Relaxed structures from a DFT study of an O vacancy holding one H in amorphous In-Ga-Zn oxide (In:Ga:Zn = 10:1:1)

They can include metastable forms and reference structures, such as a clean host or a free molecule. Learned potentials proposed many of the starting structures, and made any amorphous part.

A periodic cell (Ga6HIn60O104Zn6, charge +1), relaxed in r2SCAN:
177
Lattice="13.3636 0 0 0 13.3636 0 0 0 13.3636" pbc="T T T"
O 0.401 1.876 0.027
In 4.2 12.647 0.001
In 4.234 3.316 0.19
In 6.358 10.019 0.165
In 10.642 3.683 0.323
O 3.435 8.177 0.286
In 8.174 6.472 0.493
O 0.931 6.132 0.571
In 7.548 3.241 0.844
O 2.251 13.06 0.822
O 4.286 5.521 0.916
O 1.469 9.942 0.931
O 11.043 1.673 0.956
O 12.505 4.204 1.095
Zn 8.294 12.578 1.201
O 6.715 8.163 1.269
O 4.587 10.671 1.264
O 2.534 3.112 1.392
O 10.055 9.75 1.448
O 7.028 5.121 1.641
In 2.688 6.753 1.6
In 12.959 9.409 1.577
O 7.889 1.201 1.674
O 5.626 2.876 1.809
O 7.408 10.976 1.785
O 4.636 0.109 1.898
In 12.91 2.233 1.978
O 10.09 12.779 2.056
O 12.298 7.63 2.242
In 2.705 1.175 2.288
O 9.484 3.526 2.29
In 2.921 9.973 2.396
O 8.93 7.011 2.507
Zn 5.192 4.692 2.576
In 13.07 5.728 2.575
In 8.277 9.096 2.572
In 9.78 1.374 2.804
In 6.155 1.054 2.862
Zn 5.618 7.789 2.891
O 12.553 10.962 2.87
In 5.619 11.233 3.023
O 3.741 8.07 3.069
In 10.515 11.048 3.085
O 0.791 1.096 3.204
O 1.641 6.338 3.348
Zn 10.72 7.476 3.322
O 0.428 3.842 3.449
In 7.975 5.435 3.448
O 11.615 2.141 3.777
O 1.49 9.352 3.843
O 3.642 11.373 3.834
O 11.389 5.751 3.915
O 5.979 6.095 3.895
O 6.486 9.347 3.885
O 6.687 12.607 4.032
O 4.133 3.898 4.133
O 9.87 9.082 4.074
O 3.371 1.11 4.345
In 10.598 3.924 4.286
In 2.204 4.576 4.327
In 0.247 10.757 4.601
O 6.078 1.641 4.827
O 8.575 4.145 4.843
O 9.118 1.153 4.871
In 0.168 2.264 4.891
Ga 3.05 12.739 4.908
In 2.562 7.916 4.951
O 10.19 11.535 5.068
Ga 4.474 2.466 5.297
O 1.282 12.338 5.425
O 3.145 6 5.728
In 5.226 5.651 5.82
In 7.637 2.59 5.851
In 6.219 9.015 5.95
Ga 9.623 13.038 5.894
O 12.399 9.838 5.952
In 6.263 12.78 6.034
O 1.338 3.741 6.09
In 10.252 9.603 6.108
O 11.364 3.746 6.244
H 6.461 7.2 6.179
O 5.837 3.71 6.343
O 0.921 7.41 6.254
O 4.053 8.906 6.258
O 4.096 12.553 6.423
O 13.359 1.388 6.785
Ga 12.883 8.333 6.9
O 8.266 9.017 6.866
O 8.169 12.554 6.935
O 3.65 2.277 6.97
O 6.068 10.797 7.037
O 11.141 7.642 7.074
In 11.204 1.98 7.266
O 8.975 5.49 7.324
In 1.614 5.688 7.329
O 10.827 13.344 7.282
In 11.159 5.536 7.396
In 0.673 12.698 7.381
O 6.209 0.923 7.543
O 8.871 2.33 7.514
In 3.885 10.625 7.533
In 1.618 2.528 7.862
O 5.12 5.747 7.917
In 8.183 7.184 8.104
O 10.29 10.379 8.148
O 1.826 10.9 8.125
In 4.23 0.523 8.182
O 13.119 5.208 8.208
In 8.065 10.787 8.154
In 4.727 3.703 8.271
O 2.092 0.45 8.492
O 2.639 4.3 8.724
O 13.081 8.84 8.652
In 7.968 0.77 8.759
In 8.654 3.962 8.893
O 2.399 6.984 8.868
In 4.522 7.387 8.996
O 6.52 7.944 9.059
O 11.674 2.277 9.231
O 12.994 12.563 9.168
O 4.138 12.073 9.258
In 10.98 12.127 9.255
O 10.643 4.869 9.406
In 1.615 8.914 9.414
O 3.81 9.349 9.372
O 6.419 3.483 9.547
In 11.18 8.863 9.486
O 8.977 12.424 9.533
O 4.151 2.043 9.699
O 9.248 8.04 9.789
O 0.82 2.561 9.902
In 12.601 4.144 9.989
O 8.12 5.629 10.031
O 7.023 10.56 9.95
In 2.085 12.035 10.033
Zn 13.067 0.917 10.175
O 8.813 2.244 10.209
O 6.719 0.231 10.38
In 2.391 5.552 10.545
In 5.022 10.771 10.65
Ga 10.533 2.078 10.719
O 11.782 7.231 10.786
O 4.473 6.115 10.879
In 9.949 6.207 10.926
In 7.405 8.556 10.867
O 1.059 10.389 10.926
O 11.059 10.47 10.947
In 5.816 1.88 11.036
In 2.542 1.985 11.035
In 6.403 5.034 10.985
O 11.297 0.428 11.127
O 1.385 0.219 11.312
In 7.873 12.032 11.326
O 0.454 5.143 11.418
O 1.728 7.772 11.356
O 11.321 3.432 11.706
O 5.482 9.017 11.841
Zn 12.775 10.753 11.839
O 3.343 11.319 11.864
O 2.78 3.877 11.994
O 6.875 6.708 12.191
In 13.281 7.129 12.219
O 8.241 9.869 12.316
O 4.176 1.341 12.415
O 6.115 3.468 12.434
O 6.002 11.829 12.431
In 2.363 9.537 12.465
O 9.719 7.258 12.732
In 4.925 7.117 12.78
In 10.236 9.304 12.763
O 9.031 12.789 12.819
O 12.412 9.047 12.944
O 8.854 4.484 13.025
Ga 0.848 0.084 13.111
O 12.787 12.25 13.13
In 10.977 13.269 13.204
In 1.011 4.004 13.275

A periodic cell (Ga6HIn60O104Zn6, charge +1), relaxed in HSE06:
177
Lattice="13.3636 0 0 0 13.3636 0 0 0 13.3636" pbc="T T T"
O 0.412 1.883 0.019
In 4.247 3.296 0.184
In 6.365 10.02 0.169
In 10.654 3.646 0.321
O 3.426 8.159 0.268
In 8.172 6.45 0.514
O 0.933 6.117 0.551
O 2.257 13.066 0.792
O 11.071 1.64 0.937
In 7.566 3.239 0.91
O 4.284 5.523 0.922
O 1.479 9.925 0.95
O 12.515 4.185 1.086
Zn 8.313 12.574 1.2
O 6.727 8.179 1.289
O 4.597 10.667 1.274
O 2.553 3.088 1.365
O 10.04 9.749 1.46
In 2.685 6.748 1.589
In 12.973 9.395 1.585
O 7.878 1.186 1.692
O 7.054 5.118 1.707
O 5.632 2.882 1.809
O 7.403 10.978 1.793
O 4.631 0.144 1.86
In 12.916 2.223 1.968
O 10.089 12.767 2.079
In 2.709 1.166 2.27
O 9.522 3.449 2.281
O 12.326 7.626 2.257
In 2.924 9.979 2.407
O 8.92 7.026 2.524
Zn 5.186 4.691 2.579
In 13.072 5.712 2.561
In 8.278 9.105 2.575
In 9.795 1.349 2.801
In 6.14 1.05 2.861
Zn 5.599 7.816 2.888
O 12.552 10.927 2.886
In 5.626 11.216 3.028
O 3.72 8.076 3.06
In 10.524 11.043 3.093
O 0.804 1.102 3.184
O 1.638 6.326 3.322
Zn 10.729 7.477 3.311
O 0.444 3.837 3.443
In 7.934 5.525 3.517
O 11.634 2.141 3.773
O 3.644 11.393 3.807
O 11.383 5.725 3.861
O 5.948 6.127 3.926
O 1.505 9.371 3.865
O 6.488 9.355 3.899
O 9.869 9.088 4.081
O 6.612 12.62 4.056
O 4.116 3.917 4.152
O 3.382 1.099 4.333
In 10.592 3.914 4.251
In 2.191 4.59 4.335
In 0.242 10.747 4.614
O 6.093 1.694 4.8
O 8.579 4.171 4.81
O 9.122 1.157 4.86
In 0.184 2.256 4.867
Ga 3.054 12.733 4.905
In 2.556 7.932 4.955
O 10.201 11.54 5.073
Ga 4.476 2.467 5.287
O 1.287 12.318 5.433
O 3.117 6.017 5.722
In 7.646 2.622 5.818
In 5.183 5.644 5.825
Ga 9.607 13.043 5.883
In 6.202 9.017 5.95
O 12.399 9.841 5.967
O 1.338 3.735 6.082
In 10.255 9.61 6.109
In 6.252 12.748 6.059
O 11.306 3.76 6.235
H 6.444 7.218 6.212
O 4.039 8.942 6.227
O 5.839 3.726 6.349
O 0.934 7.432 6.279
O 4.084 12.533 6.429
O 0 1.391 6.757
Ga 12.877 8.333 6.912
O 8.266 9.029 6.879
O 8.163 12.526 6.917
O 3.663 2.274 6.964
O 11.147 7.626 7.034
O 6.058 10.778 7.052
In 11.217 1.999 7.248
O 10.78 0.025 7.282
In 1.613 5.702 7.339
O 8.96 5.518 7.355
In 11.15 5.539 7.393
In 0.699 12.701 7.381
O 8.82 2.353 7.503
In 3.875 10.615 7.543
O 6.194 0.871 7.556
In 1.627 2.529 7.84
O 5.062 5.754 7.903
In 8.191 7.219 8.109
In 4.221 0.513 8.179
O 13.116 5.209 8.187
O 10.292 10.376 8.154
In 8.062 10.791 8.157
O 1.833 10.906 8.153
In 4.732 3.703 8.264
O 2.096 0.454 8.479
O 2.64 4.295 8.707
O 13.074 8.821 8.669
In 7.965 0.787 8.753
In 8.655 3.98 8.889
O 2.393 6.973 8.903
In 4.524 7.368 9.032
O 6.53 7.884 9.117
O 12.959 12.58 9.118
O 11.687 2.308 9.205
In 10.96 12.144 9.212
O 4.144 12.064 9.271
O 10.659 4.891 9.399
In 1.607 8.907 9.437
O 3.815 9.33 9.364
In 11.185 8.885 9.518
O 8.966 12.43 9.518
O 6.393 3.506 9.561
O 4.151 2.033 9.685
O 9.259 8.037 9.79
O 0.832 2.563 9.876
In 12.612 4.157 9.969
O 7.032 10.552 9.954
In 2.111 12.024 10.045
Zn 13.072 0.92 10.14
O 8.145 5.593 10.092
O 8.835 2.262 10.169
O 6.761 0.273 10.406
In 2.403 5.509 10.53
Ga 10.546 2.108 10.689
In 5.029 10.746 10.65
O 11.778 7.25 10.82
O 4.468 6.098 10.889
In 9.963 6.22 10.921
In 7.417 8.548 10.889
O 1.065 10.406 10.931
In 5.802 1.893 11.03
In 2.546 1.983 11.013
In 6.419 5.022 11.02
O 11.051 10.463 10.965
O 11.293 0.457 11.098
O 1.398 0.22 11.288
In 7.868 12.042 11.318
O 0.473 5.144 11.395
O 1.714 7.811 11.369
O 11.312 3.453 11.694
Zn 12.771 10.745 11.847
O 5.498 9.009 11.85
O 3.359 11.297 11.868
O 2.779 3.858 11.986
O 6.857 6.688 12.231
In 13.296 7.126 12.214
O 8.242 9.853 12.324
O 4.176 1.338 12.391
O 6.117 3.456 12.444
O 6.003 11.816 12.421
In 2.356 9.545 12.48
O 9.687 7.253 12.73
In 4.912 7.111 12.771
In 10.23 9.289 12.786
O 9.055 12.741 12.811
O 12.406 9.043 12.967
Ga 0.855 0.096 13.088
O 8.856 4.457 13.094
O 12.788 12.276 13.103
In 10.982 13.277 13.152
In 1.024 3.996 13.271
In 4.206 12.648 13.354

A periodic cell (Ga6HIn60O104Zn6, charge -1), relaxed in r2SCAN:
177
Lattice="13.3636 0 0 0 13.3636 0 0 0 13.3636" pbc="T T T"
O 0.427 1.871 0.002
In 4.183 12.667 0.023
In 4.277 3.351 0.218
In 6.329 10.044 0.173
In 10.669 3.596 0.282
O 3.409 8.171 0.284
In 8.204 6.394 0.525
O 0.944 6.12 0.579
O 2.236 13.065 0.847
O 11.119 1.585 0.922
O 1.451 9.99 0.888
O 4.339 5.535 0.971
In 7.654 3.293 1.09
O 12.518 4.181 1.066
O 6.567 8.157 1.236
Zn 8.277 12.584 1.221
O 4.572 10.718 1.281
O 2.541 3.118 1.352
O 10.068 9.805 1.416
In 2.701 6.739 1.615
In 12.975 9.411 1.596
O 7.888 1.155 1.764
O 5.685 2.901 1.826
O 7.391 10.973 1.796
O 4.609 0.191 1.89
O 7.175 5.167 1.921
In 12.918 2.218 1.964
O 10.092 12.739 2.051
O 9.606 3.373 2.188
O 12.32 7.623 2.236
In 2.709 1.213 2.31
O 8.979 7.145 2.333
In 2.876 10.006 2.375
In 8.268 9.114 2.54
In 13.072 5.707 2.566
Zn 5.275 4.691 2.67
In 9.818 1.303 2.83
In 6.133 1.058 2.912
Zn 5.556 7.823 2.914
O 12.558 10.991 2.865
O 3.679 8.122 3.053
In 10.523 11.03 3.103
In 5.61 11.165 3.082
O 0.789 1.104 3.209
Zn 10.702 7.463 3.267
O 0.453 3.848 3.431
O 1.641 6.34 3.366
O 11.619 2.155 3.774
O 11.358 5.721 3.842
In 7.924 5.878 3.811
O 1.403 9.332 3.772
O 3.606 11.375 3.828
O 5.782 6.151 3.94
O 6.49 9.332 3.903
O 4.034 3.75 3.986
O 9.899 9.105 4.035
O 6.631 12.601 4.05
In 10.487 3.924 4.204
O 3.346 1.089 4.371
In 2.221 4.586 4.354
O 8.436 3.99 4.55
In 0.219 10.736 4.613
O 9.13 1.121 4.888
O 6.042 1.634 4.89
In 0.14 2.294 4.883
In 2.496 7.902 4.921
Ga 3.021 12.731 4.914
H 8.591 6.899 5.052
O 10.182 11.52 5.09
Ga 4.448 2.513 5.299
O 1.253 12.315 5.435
In 7.59 2.663 5.84
O 3.148 5.983 5.773
O 12.357 9.792 5.936
Ga 9.587 13.011 5.912
In 5.284 5.939 6.016
In 6.111 8.816 5.994
O 1.31 3.738 6.096
In 10.202 9.558 6.095
In 6.222 12.746 6.056
O 11.271 3.743 6.188
O 0.859 7.356 6.223
O 3.857 8.979 6.205
O 5.756 3.837 6.3
O 4.06 12.549 6.439
O 13.322 1.392 6.773
Ga 12.841 8.29 6.887
O 8.248 8.971 6.88
O 8.13 12.517 6.948
O 3.634 2.287 6.978
O 6.024 10.72 7.002
O 11.104 7.601 7.082
In 11.152 1.98 7.226
O 8.909 5.417 7.336
In 1.602 5.686 7.342
O 10.784 13.341 7.304
In 11.108 5.498 7.382
In 0.646 12.706 7.382
O 8.811 2.322 7.502
In 3.847 10.624 7.522
O 6.173 0.9 7.561
In 1.591 2.532 7.866
O 5.157 5.747 8.118
In 8.132 7.146 8.096
O 10.267 10.363 8.143
In 8.005 10.731 8.137
O 1.793 10.911 8.145
In 4.2 0.53 8.192
O 13.086 5.177 8.187
In 4.711 3.701 8.263
O 2.063 0.459 8.484
O 13.059 8.822 8.629
O 2.613 4.303 8.738
In 7.934 0.746 8.751
In 8.605 3.932 8.919
O 2.395 6.988 8.876
In 4.52 7.413 9.139
O 6.522 7.958 9.116
O 11.66 2.264 9.194
In 10.951 12.115 9.245
O 12.969 12.551 9.164
O 4.12 12.075 9.261
O 10.619 4.85 9.404
In 1.589 8.912 9.399
O 3.779 9.368 9.4
O 6.412 3.466 9.547
In 11.159 8.852 9.472
O 8.952 12.413 9.536
O 4.135 2.046 9.711
O 9.237 8.018 9.769
O 0.802 2.55 9.915
In 12.587 4.133 9.98
O 8.095 5.614 10.044
O 7.007 10.564 9.963
In 2.075 12.027 10.038
Zn 13.063 0.901 10.168
O 8.806 2.205 10.198
O 6.698 0.241 10.397
In 2.389 5.566 10.574
Ga 10.528 2.035 10.681
In 5.011 10.781 10.659
O 11.783 7.22 10.767
In 9.935 6.211 10.902
In 7.421 8.548 10.906
O 1.052 10.374 10.92
In 6.351 5.054 10.981
O 4.451 6.164 10.98
O 11.05 10.447 10.951
O 11.287 0.39 11.101
In 5.812 1.902 11.062
In 2.536 1.993 11.061
O 1.385 0.211 11.309
O 1.698 7.762 11.346
In 7.856 12.04 11.328
O 0.435 5.132 11.421
O 11.317 3.384 11.671
O 5.476 9.022 11.849
Zn 12.772 10.715 11.841
O 3.332 11.323 11.875
O 2.79 3.893 11.992
O 6.912 6.692 12.221
In 13.264 7.115 12.227
O 8.235 9.881 12.333
O 4.166 1.347 12.426
O 6.088 3.511 12.432
In 2.366 9.518 12.447
O 5.987 11.845 12.439
O 9.701 7.248 12.696
In 10.234 9.281 12.77
O 9.005 12.804 12.827
In 5.014 7.152 12.921
O 12.414 9.021 12.956
Ga 0.849 0.072 13.112
O 8.85 4.441 13.077
O 12.797 12.226 13.11
In 10.972 13.203 13.185
In 1.032 3.997 13.279

A periodic cell (Ga6HIn60O104Zn6, charge -1), relaxed in HSE06:
177
Lattice="13.3636 0 0 0 13.3636 0 0 0 13.3636" pbc="T T T"
O 0.424 1.882 0.002
In 4.188 12.673 0.007
In 4.288 3.338 0.201
In 6.335 10.049 0.176
In 10.682 3.57 0.284
O 3.402 8.154 0.272
In 8.209 6.361 0.529
O 0.942 6.109 0.565
O 2.242 13.078 0.815
O 11.129 1.57 0.918
O 1.465 9.976 0.904
O 4.328 5.538 0.968
O 12.524 4.168 1.064
In 7.7 3.279 1.197
O 6.558 8.176 1.249
Zn 8.306 12.574 1.23
O 2.559 3.095 1.315
O 4.58 10.722 1.285
O 10.028 9.798 1.428
In 2.696 6.732 1.605
In 13.01 9.379 1.619
O 4.606 0.23 1.847
O 7.894 1.137 1.812
O 5.706 2.901 1.806
O 7.385 10.974 1.807
O 7.189 5.163 1.945
In 12.919 2.218 1.962
O 10.105 12.727 2.075
O 9.641 3.326 2.222
In 2.713 1.209 2.291
O 8.961 7.143 2.332
O 12.332 7.611 2.254
In 2.889 10.002 2.382
In 8.253 9.104 2.544
In 13.07 5.693 2.565
Zn 5.261 4.685 2.661
In 6.115 1.046 2.91
In 9.843 1.274 2.854
Zn 5.544 7.817 2.923
O 12.552 10.944 2.877
O 3.661 8.118 3.044
In 10.525 11.01 3.105
In 5.616 11.139 3.085
O 0.8 1.112 3.186
O 1.637 6.331 3.346
Zn 10.691 7.456 3.256
O 0.466 3.845 3.43
O 11.642 2.154 3.786
O 11.353 5.699 3.812
In 7.906 5.89 3.824
O 1.408 9.341 3.775
O 3.609 11.383 3.801
O 5.769 6.138 3.94
O 6.481 9.33 3.911
O 4.001 3.745 3.977
O 9.888 9.107 4.044
O 6.549 12.607 4.075
In 10.499 3.915 4.21
O 3.354 1.068 4.353
In 2.213 4.603 4.364
O 8.458 4.023 4.562
In 0.216 10.726 4.619
O 9.143 1.117 4.885
O 6.053 1.688 4.856
In 0.171 2.279 4.862
In 2.488 7.913 4.922
Ga 3.028 12.717 4.908
H 8.545 6.934 5.055
O 10.207 11.523 5.092
Ga 4.446 2.517 5.28
O 1.259 12.29 5.444
In 7.585 2.693 5.817
O 3.134 5.999 5.768
O 12.368 9.793 5.948
Ga 9.579 13.008 5.906
In 5.274 5.968 6.022
In 6.087 8.794 6
O 1.313 3.728 6.087
In 10.215 9.57 6.098
In 6.212 12.687 6.083
O 11.23 3.759 6.208
O 0.869 7.37 6.239
O 3.818 9.023 6.176
O 5.75 3.863 6.292
O 4.047 12.526 6.443
O 13.328 1.389 6.748
Ga 12.842 8.291 6.901
O 8.275 9 6.902
O 8.129 12.478 6.928
O 3.647 2.283 6.964
O 6.011 10.688 7.019
O 11.117 7.592 7.055
In 11.171 1.994 7.217
O 10.737 0.021 7.312
O 8.908 5.459 7.378
In 11.105 5.509 7.396
In 1.606 5.702 7.35
In 0.675 12.706 7.385
O 8.757 2.345 7.49
In 3.832 10.613 7.53
O 6.163 0.833 7.563
In 1.603 2.535 7.847
O 5.092 5.754 8.108
In 8.142 7.195 8.089
In 8.011 10.734 8.146
In 4.192 0.521 8.181
In 4.71 3.708 8.239
O 13.091 5.184 8.175
O 10.288 10.373 8.157
O 1.797 10.923 8.18
O 2.068 0.47 8.469
O 13.058 8.813 8.645
In 7.932 0.763 8.743
O 2.608 4.301 8.718
In 8.594 3.951 8.913
O 2.382 6.985 8.907
O 12.937 12.573 9.118
O 11.675 2.291 9.175
In 4.517 7.407 9.158
O 6.532 7.896 9.175
In 10.934 12.141 9.213
O 4.125 12.072 9.274
O 10.639 4.867 9.406
In 1.579 8.909 9.428
O 3.781 9.356 9.394
O 6.397 3.492 9.524
In 11.168 8.885 9.505
O 8.941 12.422 9.525
O 4.131 2.045 9.683
O 9.248 8.025 9.767
O 0.813 2.554 9.89
In 12.602 4.144 9.965
O 7.016 10.56 9.967
Zn 13.068 0.906 10.137
O 8.121 5.579 10.106
In 2.101 12.017 10.058
O 8.828 2.224 10.156
O 6.736 0.285 10.415
In 2.398 5.538 10.559
Ga 10.54 2.069 10.656
In 5.02 10.761 10.656
O 11.784 7.251 10.794
In 9.952 6.234 10.881
In 7.43 8.54 10.93
O 1.054 10.39 10.934
In 5.792 1.922 11.034
In 2.542 1.993 11.034
In 6.343 5.066 10.974
O 4.441 6.168 10.984
O 11.044 10.438 10.987
O 11.28 0.419 11.079
O 1.394 0.216 11.287
In 7.85 12.056 11.323
O 0.448 5.143 11.402
O 1.687 7.797 11.361
O 11.315 3.401 11.668
O 5.489 9.021 11.858
Zn 12.769 10.706 11.869
O 3.348 11.303 11.875
O 2.773 3.879 11.975
O 6.9 6.679 12.25
In 13.277 7.117 12.223
O 8.236 9.862 12.342
O 4.161 1.337 12.389
O 6.026 3.526 12.373
O 5.988 11.836 12.427
In 2.367 9.524 12.462
O 9.686 7.229 12.691
In 10.228 9.259 12.798
O 9.023 12.768 12.826
In 5.013 7.153 12.927
O 12.412 9.012 12.992
Ga 0.853 0.091 13.093
O 12.793 12.26 13.089
In 10.974 13.224 13.145
O 8.846 4.386 13.154
In 1.039 3.992 13.272

A periodic cell (Ga6HIn60O104Zn6, charge +1), relaxed in r2SCAN:
177
Lattice="13.3636 0 0 0 13.3636 0 0 0 13.3636" pbc="T T T"
O 0.481 1.866 0.012
In 6.334 10.016 0.14
In 4.271 3.287 0.153
In 10.629 3.639 0.319
O 3.422 8.176 0.263
O 0.961 6.11 0.543
In 8.105 6.475 0.62
O 2.255 13.017 0.803
O 11.121 1.621 0.921
O 4.323 5.525 0.93
O 1.438 9.884 0.947
O 12.522 4.186 1.04
O 4.559 10.666 1.236
Zn 8.308 12.639 1.184
O 6.686 8.193 1.276
O 2.621 3.106 1.415
In 7.696 3.397 1.39
O 10.202 9.825 1.372
In 12.85 9.47 1.498
In 2.702 6.76 1.589
O 7.418 11.023 1.702
O 7.952 1.202 1.81
O 5.691 2.883 1.809
O 4.669 0.102 1.867
In 12.934 2.223 1.952
O 10.131 12.748 2.023
O 12.358 7.652 2.223
In 2.715 1.144 2.251
O 9.66 3.399 2.275
O 7.014 5.304 2.283
O 8.982 7.164 2.4
In 2.897 9.986 2.4
Zn 5.185 4.655 2.543
In 13.089 5.719 2.523
In 8.337 9.198 2.475
In 6.17 1.036 2.878
In 9.881 1.292 2.852
Zn 5.637 7.916 2.917
O 12.613 10.995 2.873
In 5.605 11.307 2.952
O 3.754 8.058 3.066
In 10.577 11.07 3.107
O 0.813 1.068 3.177
O 1.66 6.326 3.331
Zn 10.748 7.47 3.258
O 0.473 3.812 3.384
O 11.657 2.152 3.785
O 11.421 5.727 3.837
O 6.531 9.507 3.805
O 3.628 11.438 3.787
O 1.569 9.382 3.93
In 8.055 6.02 4.036
O 9.925 9.138 3.995
O 6.703 12.606 4.023
In 10.531 3.943 4.234
O 4.251 4.045 4.186
O 3.393 1.161 4.324
In 2.205 4.545 4.286
O 8.456 4.042 4.595
In 0.255 10.739 4.623
O 6.164 6.937 4.717
O 6.098 1.627 4.838
O 9.18 1.122 4.904
In 0.175 2.234 4.863
Ga 3.037 12.776 4.896
In 2.565 7.878 4.951
O 10.191 11.515 5.087
H 9.086 6.881 5.159
Ga 4.518 2.46 5.316
O 1.267 12.368 5.409
O 3.058 5.957 5.736
In 7.686 2.6 5.817
In 5.098 5.538 5.802
In 6.212 8.967 5.799
O 12.356 9.799 5.917
Ga 9.62 13.001 5.925
O 1.335 3.701 6.044
In 6.256 12.755 6.019
In 10.195 9.531 6.055
O 11.271 3.743 6.21
O 0.895 7.4 6.241
O 4.119 8.793 6.284
O 5.841 3.667 6.366
O 4.084 12.545 6.404
O 13.335 1.388 6.78
O 8.141 8.879 6.812
Ga 12.859 8.32 6.884
O 8.153 12.504 6.937
O 3.645 2.277 6.962
O 6.052 10.749 6.972
O 11.112 7.624 7.113
In 11.175 1.976 7.249
O 8.882 5.395 7.322
In 1.561 5.67 7.316
O 10.826 13.325 7.303
In 11.098 5.508 7.365
In 0.664 12.698 7.371
O 6.194 0.879 7.536
O 8.861 2.288 7.515
In 3.902 10.595 7.503
In 1.608 2.517 7.844
O 5.166 5.772 7.86
In 8.154 7.102 8.136
O 10.197 10.311 8.076
In 8 10.712 8.115
O 1.834 10.881 8.08
In 4.228 0.512 8.18
O 13.079 5.163 8.162
In 4.728 3.701 8.286
O 2.089 0.44 8.478
O 13.068 8.85 8.627
In 7.951 0.723 8.744
O 2.64 4.297 8.699
O 2.381 6.969 8.838
In 8.612 3.916 8.912
In 4.506 7.383 8.954
O 6.513 7.894 9.088
O 11.643 2.276 9.228
O 4.138 12.047 9.231
In 10.956 12.069 9.185
O 12.973 12.533 9.15
O 3.801 9.335 9.344
O 10.618 4.873 9.369
In 11.155 8.808 9.426
In 1.607 8.9 9.388
O 6.425 3.491 9.522
O 8.972 12.392 9.525
O 4.157 2.037 9.695
O 9.232 8.004 9.771
O 0.804 2.549 9.882
O 7.015 10.523 9.935
In 12.568 4.136 9.961
In 2.093 12.015 10.005
O 8.122 5.593 10.081
Zn 13.05 0.897 10.154
O 8.778 2.201 10.209
O 6.695 0.206 10.366
In 2.381 5.543 10.526
In 5.016 10.746 10.628
Ga 10.499 2.055 10.715
O 4.458 6.119 10.84
O 11.774 7.208 10.766
In 9.953 6.182 10.935
In 7.413 8.52 10.886
O 1.058 10.374 10.89
O 11.045 10.443 10.861
In 5.841 1.879 11.04
In 2.536 1.972 11.02
In 6.385 5.026 11.008
O 11.316 0.448 11.142
O 1.383 0.197 11.281
O 1.726 7.757 11.332
In 7.872 12.014 11.312
O 0.435 5.122 11.386
O 11.169 3.507 11.675
O 5.485 8.996 11.819
Zn 12.752 10.745 11.751
O 3.331 11.293 11.84
O 2.772 3.869 11.979
In 13.283 7.108 12.194
O 6.852 6.668 12.266
O 8.242 9.869 12.306
O 4.16 1.309 12.399
O 6.03 3.491 12.379
O 5.987 11.809 12.395
In 2.322 9.534 12.464
In 4.894 7.116 12.744
O 9.634 7.24 12.711
In 10.235 9.258 12.708
O 9.02 12.83 12.79
O 12.414 9.028 12.863
Ga 0.857 0.055 13.082
O 12.804 12.205 13.092
In 10.986 13.221 13.189
In 1.034 3.998 13.26
O 8.735 4.508 13.307
In 4.197 12.638 13.324
